Relaxed structures: amorphous Ge36Si29Se28S7

A learned potential made each cell by melting and quenching, and DFT then relaxed it at 0 K.

A cell of the glass, with its volume free (36 Ge, 7 S, 28 Se and 29 Si atoms), relaxed in r2SCAN+rVV10:
100
Lattice="13.7282 0 0 0 13.7282 0 0 0 13.7282" pbc="T T T"
Ge 0.311 6.199 0.041
Si 2.885 8.963 0.146
Se 5.139 9.36 0.107
Ge 4.819 11.71 0.278
Si 12.223 0.978 0.379
Si 8.028 5.235 0.398
Ge 12.362 10.116 0.412
Se 2.587 6.756 0.662
Ge 12.189 7.698 0.746
Si 0.148 3.857 0.807
Si 5.775 3.581 0.86
Se 8.38 7.388 1.043
Ge 0.383 13.536 1.093
Se 8.876 10.921 1.533
Ge 6.922 12.352 1.538
Ge 1.995 10.274 1.915
Si 13.637 11.347 1.914
Se 10.885 1.769 2.042
Ge 2.155 3.074 2.042
Se 7.716 3.677 2.048
Ge 3.388 12.286 2.178
Se 4.225 4.202 2.365
Si 12.255 3.557 2.561
Ge 2.068 0.631 2.67
S 10.893 5.19 2.853
Si 12.045 7.028 3.04
Ge 5.302 12.345 3.686
Ge 1.891 8.81 3.833
Ge 1.291 4.378 3.949
Se 10.596 8.508 4.04
Se 13.041 11.839 4.037
Ge 0.488 6.733 4.08
S 13.168 3.138 4.432
Se 4.241 8.772 4.401
Se 4.886 0.763 4.68
Ge 8.109 13.685 4.939
Se 9.924 12.078 4.998
Ge 2.53 0.356 5.167
Ge 0.705 10.346 5.297
Se 9.516 1.922 5.436
Si 4.387 10.849 5.408
S 4.415 4.935 5.774
Si 2.428 4.234 6.022
Ge 10.921 5.415 6.291
Se 7.396 9.344 6.326
Ge 2.332 11.852 6.293
Ge 13.3 6.582 6.366
Si 10.822 8.82 6.364
Si 9.319 10.59 6.561
Ge 13.114 8.977 6.793
Se 7.367 4.389 6.929
S 12.824 1.003 6.97
Ge 2.38 2.071 6.958
Si 5.957 10.928 7.1
Si 10.744 1.598 7.29
Se 6.955 13.031 7.326
Si 5.242 4.284 7.634
Ge 1.385 5.587 7.631
Se 10.013 7.24 7.751
Se 3.857 8.768 7.791
Se 4.371 2.205 8.279
Se 10.776 3.646 8.318
Si 0.451 1.87 8.429
Si 8.785 11.959 8.381
Si 3.028 6.889 8.839
Ge 1.588 11.723 8.794
Si 9.984 0.158 8.963
Ge 0.036 9.652 8.989
Ge 8.454 4.714 9.117
Si 5.112 10.158 9.186
Si 0.446 4.124 9.297
Se 4.904 5.727 9.459
Ge 0.486 13.722 9.994
Se 6.994 2.911 10.178
Si 8.299 1.116 10.323
Se 12.413 5.233 10.302
Ge 1.377 7.874 10.267
S 6.742 9.31 10.295
Ge 11.817 13.087 10.346
Si 12.131 10.704 10.433
Si 8.118 10.997 10.434
Si 3.309 11.083 10.396
Se 1.965 4.205 11.06
Si 0.531 5.98 11.422
S 9.848 7.881 11.387
Si 10.061 10.019 11.388
Ge 7.141 13.054 11.398
Ge 2.073 9.556 11.768
Se 3.659 12.821 11.924
Ge 0.028 10.824 12.217
Ge 1.12 13.099 12.39
Ge 9.219 1.336 12.518
Ge 10.922 13.307 12.681
Se 13.007 2.659 12.772
Se 9.881 4.817 12.86
S 6.159 5.08 13.109
Si 10.149 7.061 13.34
Si 10.315 11.125 13.454
Se 5.175 1.607 13.641
Ge 7.275 0.443 13.667

A cell of the glass, with its volume free (36 Ge, 7 S, 28 Se and 29 Si atoms), relaxed in r2SCAN+rVV10:
100
Lattice="13.3707 0 0 0 13.3707 0 0 0 13.3707" pbc="T T T"
Ge 10.635 2.582 0.11
Ge 8.766 6 0.149
S 3.339 12.44 0.391
Ge 7.769 13.156 0.38
Ge 8.22 2.288 0.47
S 5.097 4.08 0.66
Si 1.201 12.629 0.653
Si 10.83 4.921 0.763
S 2.625 8.965 0.95
Si 0.658 1.449 1.05
Si 7.148 4.42 1.233
Se 8.904 8.195 1.244
Se 5.876 9.962 1.33
Ge 0.342 9.055 1.442
Si 3.691 10.666 1.575
Ge 11.126 12.245 1.829
Ge 11.721 1.322 1.936
Si 1.859 4.725 2.122
Ge 13.345 11.31 2.309
Ge 6.997 11.879 2.283
Se 4.475 1.62 2.736
Ge 2.091 2.444 2.667
Se 10.988 5.016 3.047
Se 3.587 5.768 3.12
Si 13.28 5.213 3.326
Ge 0.397 7.521 3.369
S 8.005 1.59 3.548
Se 7.184 5.073 3.465
Ge 9.232 11.754 3.481
Ge 5.135 12.734 3.628
Se 3.259 11.312 3.74
Ge 2.728 7.744 4.335
Ge 11.331 2.078 4.354
Si 9.542 0.443 4.728
Si 7.129 3.137 4.705
Ge 12.184 8.821 4.65
Se 6.355 9.385 4.73
Se 9.929 7.983 4.832
Ge 0.227 10.929 4.811
Si 1.359 2.334 4.932
Se 13.252 0.671 5.107
Ge 4.975 2.045 5.146
Ge 8.7 9.981 5.115
Se 0.267 4.413 5.525
Se 5.844 13.213 5.815
Se 11.463 11.518 6.049
Se 2.962 1.494 6.286
Ge 2.175 6.118 6.266
Se 8.066 3.599 6.686
S 12.949 8.243 6.728
Si 5.686 9.171 6.883
Si 9.234 0.079 7.052
Se 3.932 4.69 7.136
Se 3.424 9.576 7.136
Ge 8.879 11.016 7.332
Se 10.161 5.773 7.592
Se 6.415 7.217 7.739
Si 11.33 7.705 7.978
Si 12.298 12.315 8.035
Se 1.167 12.446 8.029
S 11.071 0.76 8.089
Si 7.911 1.741 8.137
Se 6.54 10.938 8.172
Se 0.649 2.731 8.517
S 5.809 1.614 8.574
Ge 1.621 6.511 8.654
Ge 10.044 9.507 8.891
Ge 2.501 4.229 9.043
Si 3.127 8.355 9.085
Ge 12.896 7.159 9.652
Si 5.328 7.791 9.722
Si 9.796 5.145 9.801
Si 11.695 10.941 9.832
Ge 9.152 2.782 9.96
Se 8.328 12.77 10.142
Si 6.594 9.688 10.196
Ge 2.165 12.345 10.313
Ge 12.946 3 10.625
Ge 5.449 1.596 10.812
Ge 11.951 5.266 10.831
Si 8.772 8.865 10.831
Si 13.137 9.257 10.798
Se 2.103 9.7 10.765
Ge 3.454 3.165 11.143
Ge 8.277 6.501 11.115
Si 10.961 1.718 11.193
Ge 10.574 12.647 11.222
Se 5.168 10.973 11.399
Se 7.321 3.067 11.567
Ge 6.518 12.904 11.696
Ge 5.967 6.911 11.82
Se 0.221 12.414 11.924
Si 4.565 5.035 12.16
Se 2.693 6.424 12.221
Ge 1.234 2.847 12.445
Si 12.255 8.571 12.895
Si 9.888 9.391 12.91
Si 12.406 6.154 12.982
Si 1.17 5.125 13.311
Si 9.802 11.782 13.305

A cell of the glass, with its volume free (36 Ge, 7 S, 28 Se and 29 Si atoms), relaxed in r2SCAN+rVV10:
100
Lattice="13.3642 0 0 0 13.3642 0 0 0 13.3642" pbc="T T T"
Se 9.211 2.342 0.225
Ge 1.305 4.993 0.159
Si 10.984 12.7 0.221
Ge 5.737 1.904 0.353
Se 4.007 7.152 0.41
Ge 5.626 10.446 0.399
Ge 2.808 12.918 0.463
Se 10.045 6.071 0.746
Si 10.806 3.851 0.826
Se 6.41 4.152 0.788
Ge 12.466 10.834 0.931
Ge 0.602 7.156 1.135
Ge 12.539 1.047 1.161
Ge 9.137 9.714 1.208
Si 8.911 12.136 1.152
Si 2.741 3.594 1.468
Ge 0.715 12.543 1.643
Si 4.46 11.93 1.817
Si 11.817 6.929 2.077
Ge 6.882 9.147 2.104
Ge 5.919 0.402 2.297
Ge 4.73 4.747 2.399
Ge 11.159 9.202 2.617
Ge 8.186 6.022 2.682
Ge 5.25 7.293 2.698
S 1.348 2.78 2.884
Si 11.02 3.587 3.137
Si 7.832 12.648 3.205
Se 11.532 1.377 3.395
Ge 1.317 7.855 3.433
Si 3.532 11.015 3.763
Si 1.576 12.298 3.829
Si 12.23 5.476 3.914
Se 8.971 4.061 4.007
Ge 3.551 8.609 4.003
Ge 4.75 1.561 4.085
Ge 7.046 10.582 4.138
Ge 2.351 1.21 4.168
Ge 9.368 7.883 4.164
Se 1.118 5.672 4.382
Ge 12.894 9.43 4.429
Se 5.263 3.835 4.542
S 13.324 11.646 5.118
Se 8 0.702 5.188
Se 6.416 7.076 5.178
Si 5.188 11.385 5.368
Si 11.001 6.711 5.463
Si 8.563 9.551 5.711
Si 5.683 0.287 5.863
Si 4.633 8.175 6.148
Se 10.163 11.143 6.295
Si 2.059 1.651 6.447
Se 12.252 8.358 6.469
Se 13.308 2.35 6.909
Se 9.98 5.451 7.056
S 5.08 10.095 7.069
Si 8.966 12.906 7.058
S 2.708 13.135 7.198
S 3.229 3.226 7.291
Se 0.556 5.824 7.727
S 3.725 7.041 7.659
Ge 0.651 12.107 7.735
Se 7.911 8.776 7.829
Se 1.822 9.929 7.761
Se 10.557 0.845 7.893
Si 1.302 3.74 8.104
Ge 6.065 0.984 8.155
Se 7.238 3.03 8.193
S 7.406 12.452 8.424
Ge 9.59 7.18 8.692
Ge 9.59 2.894 9.011
Ge 5.519 6.403 9.088
Si 0.954 9.138 9.661
Ge 0.766 6.74 9.909
Se 12.18 9.982 9.879
Si 4.845 0.685 10.214
Se 8.398 5.871 10.345
Se 4.461 11.786 10.291
Si 1.331 3.349 10.374
Se 5.825 8.566 10.658
Se 4.333 4.873 10.754
Se 1.129 13.352 10.772
Se 11.937 6.339 10.86
Ge 8.693 10.978 10.876
Si 2.784 1.658 11.038
Se 12.529 2.823 11.02
Ge 9.041 1.598 11.237
Si 2.156 5.296 11.27
Se 10.491 12.822 11.29
Si 11.715 8.503 11.594
Ge 2.128 9.629 11.69
Si 2.634 11.917 11.676
Ge 6.712 0.822 11.779
Ge 7.52 7.264 12.148
Ge 9.434 8.986 12.21
Si 4.333 8.894 12.422
Ge 7.266 11.962 12.695
Ge 0.182 9.034 13.041
Si 12.856 3.272 13.261
Si 3.35 1.839 13.355

A cell of the glass, with its volume free (36 Ge, 7 S, 28 Se and 29 Si atoms), relaxed in r2SCAN+rVV10:
100
Lattice="13.4408 0 0 0 13.4408 0 0 0 13.4408" pbc="T T T"
Ge 5.077 11.624 0.075
Si 3.904 7.705 0.518
Se 10.67 2.47 0.614
Se 7.031 12.856 0.687
Ge 7.249 9.167 0.845
Se 4.669 3.067 0.939
Se 7.9 5.043 0.992
Ge 1.859 11.999 0.986
Se 11.129 7.141 1.113
Ge 1.634 7.772 1.236
Se 1.378 5.363 1.493
Se 1.895 0.974 1.853
Se 3.87 10.953 2.049
Ge 7.192 7.053 2.104
Ge 10.235 11.13 2.137
Si 7.766 11.217 2.114
Ge 12.036 12.771 2.23
Ge 3.533 4.693 2.41
Ge 4.823 6.806 2.566
Ge 4.24 1.394 2.901
Si 0.554 11.393 2.924
Se 12.778 3.233 3.263
Si 10.729 6.569 3.296
Ge 0.797 8.979 3.275
Ge 8.981 2.914 3.483
Ge 12.188 1.069 4.046
Si 10.888 4.358 4.002
Ge 8.551 7.3 4.082
Si 10.712 10.06 4.246
Se 3.327 3.261 4.259
Ge 12.145 8.174 4.281
Si 6.89 11.144 4.335
Ge 4.497 10.664 4.574
Se 7.033 3.87 4.673
Ge 4.587 8.119 4.673
Se 1.462 12.451 4.797
Se 1.417 5.77 5.114
Ge 8.546 9.562 5.127
Ge 2.173 8.06 5.186
Se 10.082 1.347 5.356
Se 7.025 13.187 5.52
Si 7.621 5.84 5.662
Se 11.412 11.544 5.869
Si 11.246 4.633 6.291
Si 0.203 11.327 6.344
Se 5.764 6.913 6.543
Se 0.218 2.079 6.609
Si 12.45 7.878 6.642
Si 13.276 5.723 6.749
Se 3.794 1.077 6.833
Si 0.917 9.158 6.945
Si 11.384 2.466 6.979
Si 5.478 13.043 7.241
Ge 9.378 5.705 7.308
Se 4.931 10.817 7.404
Ge 8.746 9.58 7.603
Ge 10.427 7.839 7.886
S 7.186 3.17 8.079
S 0.136 12.542 8.121
Se 9.706 13.303 8.464
Si 0.788 2.545 8.801
Ge 0.827 5.022 8.817
Se 3.142 5.864 8.814
Ge 2.969 1.361 9.084
Si 10.882 1.705 9.182
Si 8.365 4.662 9.177
Ge 7.076 8.501 9.176
Si 1.582 9.398 9.172
S 6.253 13.379 9.2
Ge 9.768 11.097 9.361
Ge 3.681 10.582 9.491
Si 6.357 2.054 9.679
Si 0.189 11.145 9.75
S 12.806 1.656 10.173
S 4.395 2.774 10.183
Ge 11.217 7.685 10.184
Ge 7.079 6.329 10.448
Si 5.003 8.782 10.412
Si 2.996 12.728 10.428
Si 9.563 3.17 10.512
Si 13.129 6.235 10.541
Ge 11.663 10.117 10.73
Si 3.478 7.007 10.788
Se 7.774 10.586 10.751
Si 1.323 7.866 10.971
S 1.095 12.305 11.311
Se 7.719 2.153 11.53
Ge 9.18 7.142 11.473
Se 4.27 0.104 12.211
Se 12.966 4.734 12.27
Si 10.79 3.973 12.383
Ge 8.861 9.302 12.512
Se 10.225 12.96 12.451
S 4.136 6.004 12.585
Ge 5.271 9.292 12.764
Se 0.542 8.947 12.865
Ge 10.782 10.713 13.046
Ge 2.625 2.08 13.189
Si 9.728 5.799 13.323
Ge 12.184 0.616 13.417

A cell of the glass, with its volume free (36 Ge, 7 S, 28 Se and 29 Si atoms), relaxed in r2SCAN+rVV10:
100
Lattice="13.6213 0 0 0 13.6213 0 0 0 13.6213" pbc="T T T"
Ge 0.93 0.052 0.201
Ge 4.911 2.695 0.214
Ge 8.077 7.227 0.407
Si 13.416 4.406 0.47
Ge 10.449 3.476 0.698
Ge 8.655 10.547 0.741
Si 3.298 10.634 0.689
Ge 9.127 1.381 0.755
Ge 8.548 4.937 0.901
Se 10.854 11.69 0.981
Si 4.268 8.572 1.17
Ge 12.854 9.898 1.19
Se 6.89 12.151 1.173
Se 1.784 3.499 1.27
Ge 4.935 4.894 1.526
S 5.056 0.972 1.881
Se 2.396 7.735 2.087
Si 1.289 1.416 2.205
Se 12.008 4.415 2.262
Ge 8.027 8.726 2.291
Ge 6.984 3.97 2.473
S 8.765 0.647 2.823
Si 3.269 0.364 2.947
Ge 3.045 11.591 2.887
Si 5.724 9.05 3.008
Ge 3.491 6.045 3.345
Ge 6.809 1.673 3.534
S 0.852 11.485 3.581
Se 13.231 1.42 3.773
Se 11.462 8.48 4.143
Se 1.311 5.519 4.215
Si 9.248 7.996 4.196
Ge 6.912 5.38 4.447
Si 4.674 10.696 4.433
Ge 5.338 7.234 4.585
Se 9.21 5.866 4.926
Se 11.037 12.157 4.883
Se 5.935 12.616 4.925
Se 4.273 2.75 5.228
Ge 3.894 0.256 5.268
Si 10.571 10.047 5.568
Se 8.368 9.55 5.662
Si 0.942 11.244 5.718
Si 0.606 1.376 5.87
Se 8.165 2.664 6.209
Si 6.218 3.852 6.157
Se 1.608 9.21 6.347
Si 1.69 5.374 6.452
Ge 2.145 3.081 6.626
Si 12.453 11.709 6.65
Ge 3.843 10.25 6.702
Ge 1.96 13.176 6.726
Si 4.79 8.047 6.835
Se 12.398 1.772 7.279
Se 8.427 12.751 7.41
Se 11.532 9.83 7.611
Se 13.433 5.609 7.654
Si 3.473 6.326 7.677
Si 7.896 1.276 7.978
Ge 5.262 4.761 8.082
Si 12.075 13.315 8.298
Se 6.444 8.335 8.426
S 5.163 12.821 8.49
Se 8.933 5.657 8.851
Ge 2.201 2.752 9.027
Si 9.855 13.297 9.112
Ge 1.859 0.343 9.153
Si 6.741 6.218 9.224
Si 5.967 1.085 9.262
S 9.468 1.803 9.341
Si 4.521 2.956 9.43
S 2.74 6.719 9.609
Ge 1.002 5.069 9.85
S 2.72 10.565 9.937
Si 3.566 12.533 9.906
Ge 13.441 13.151 10.237
Se 11.702 4.114 10.556
Se 9.35 8.99 10.596
Se 13.223 8.874 10.652
Ge 9.657 5.232 11.079
Ge 0.726 10.951 11.061
Si 6.837 0.475 11.33
Ge 8.878 12.66 11.263
Se 4.225 4.036 11.485
Ge 5.998 5.681 11.491
Se 6.036 9.957 11.799
Ge 4.642 13.2 11.9
Si 8.284 10.433 11.954
Ge 12.626 0.741 12.314
Ge 7.806 4.223 12.309
Ge 9.955 7.413 12.321
Si 12.126 3.15 12.57
Se 2.982 1.219 12.653
Ge 12.388 8.234 12.845
Si 7.192 2.051 12.972
Si 10.434 13.408 13.029
Se 0.4 6.363 13.077
Si 5.229 11.486 13.347
Ge 1.057 11.178 13.498
Ge 5.605 6.865 13.616

A cell of the glass, with its volume free (36 Ge, 7 S, 28 Se and 29 Si atoms), relaxed in r2SCAN+rVV10:
100
Lattice="13.4852 0 0 0 13.4852 0 0 0 13.4852" pbc="T T T"
Ge 10.136 3.009 0.216
Si 11.274 5.106 0.294
Ge 11.813 1.078 0.446
S 8.806 11.656 0.421
Ge 4.074 1.074 0.574
Ge 1.741 3.791 0.727
Ge 5.788 4.921 0.757
Ge 4.247 6.902 0.873
Ge 2.533 9.859 1.176
Se 11.703 8.714 1.332
Ge 4.063 3.334 1.498
Si 10.421 6.851 1.644
Ge 4.733 11.106 1.603
Ge 13.192 4.742 1.782
Se 6.655 8.306 1.823
Si 7.47 1.225 1.997
Se 0.741 11.234 1.956
Si 8.939 3.003 2.245
Si 8.756 12.771 2.23
Ge 2.655 7.837 2.55
Ge 7.512 4.896 2.627
Ge 4.129 13.208 2.641
Se 10.926 13.441 2.592
Si 8.404 7.098 2.757
S 0.572 1.52 2.95
Ge 0.872 6.355 3.234
Si 12.517 3.061 3.373
Si 12.517 7.907 3.355
Ge 6.059 10.107 3.422
Ge 5.907 0.99 3.768
Se 11.069 6.095 3.794
Ge 4.601 3.105 3.893
Ge 10.35 2.028 4.031
Si 8.007 11.416 3.977
Si 1.325 11.044 4.178
Si 6.188 4.691 4.618
Ge 2.654 9.069 4.678
Ge 2.773 12.909 4.685
Si 1.478 1.438 4.883
Se 8.248 7.784 4.957
Se 4.881 6.509 5.191
Si 11.968 9.336 5.152
Ge 9.491 9.849 5.19
Si 2.779 3.305 5.385
Se 12.889 11.42 5.388
Ge 6.817 12.906 5.5
Si 12.954 3.739 5.594
Ge 4.899 9.625 5.676
Si 1.332 5.196 5.847
Si 4.614 12.046 6.028
Si 1.48 7.576 6.217
Se 13.348 1.612 6.476
S 7.115 4.344 6.534
Se 11.091 4.438 6.767
Se 12.682 7.859 6.797
Se 10.26 0.247 7.009
S 3.803 2.557 7.167
Ge 5.473 5.713 7.38
Se 8.688 10.299 7.442
Si 8.313 12.58 7.431
S 2.822 7.971 7.835
Si 4.194 12.642 8.245
Si 3.68 4.346 8.314
Si 1.425 4.986 8.325
S 2.158 13.306 8.496
Si 11.604 3.469 8.778
Si 10.804 1.262 8.996
Se 6.054 7.477 9.001
S 9.067 5.867 9.116
Se 0.406 10.214 9.05
Se 5.497 0.806 9.258
Se 4.126 10.707 9.49
Ge 11.566 11.366 9.499
Se 0.298 3.418 9.551
Ge 1.733 6.988 9.602
Si 7.429 13.15 9.571
Si 2.058 11.599 9.766
Se 12.492 0.189 10.193
Si 10.279 4.617 10.375
Si 7.531 6.476 10.467
Ge 9.073 0.987 10.638
Se 4.406 4.152 10.635
Se 7.238 11.237 10.783
Ge 0.288 8.577 11.003
Si 3.49 6.291 11.111
Ge 8.793 3.208 11.666
Se 11.738 5.877 11.669
Ge 3.016 0.931 11.764
Ge 6.724 4.631 11.858
Se 8.618 7.877 11.928
Se 11.283 10.855 11.888
Se 1.83 12.031 12.003
Ge 10.728 13.176 12.116
Ge 4.544 8.169 12.234
Ge 2.349 9.485 12.276
Se 1.075 2.17 12.643
Ge 6.767 9.1 12.827
Se 2.143 6.005 13.017
Ge 6.615 11.645 13.175
Se 6.46 0.978 13.394
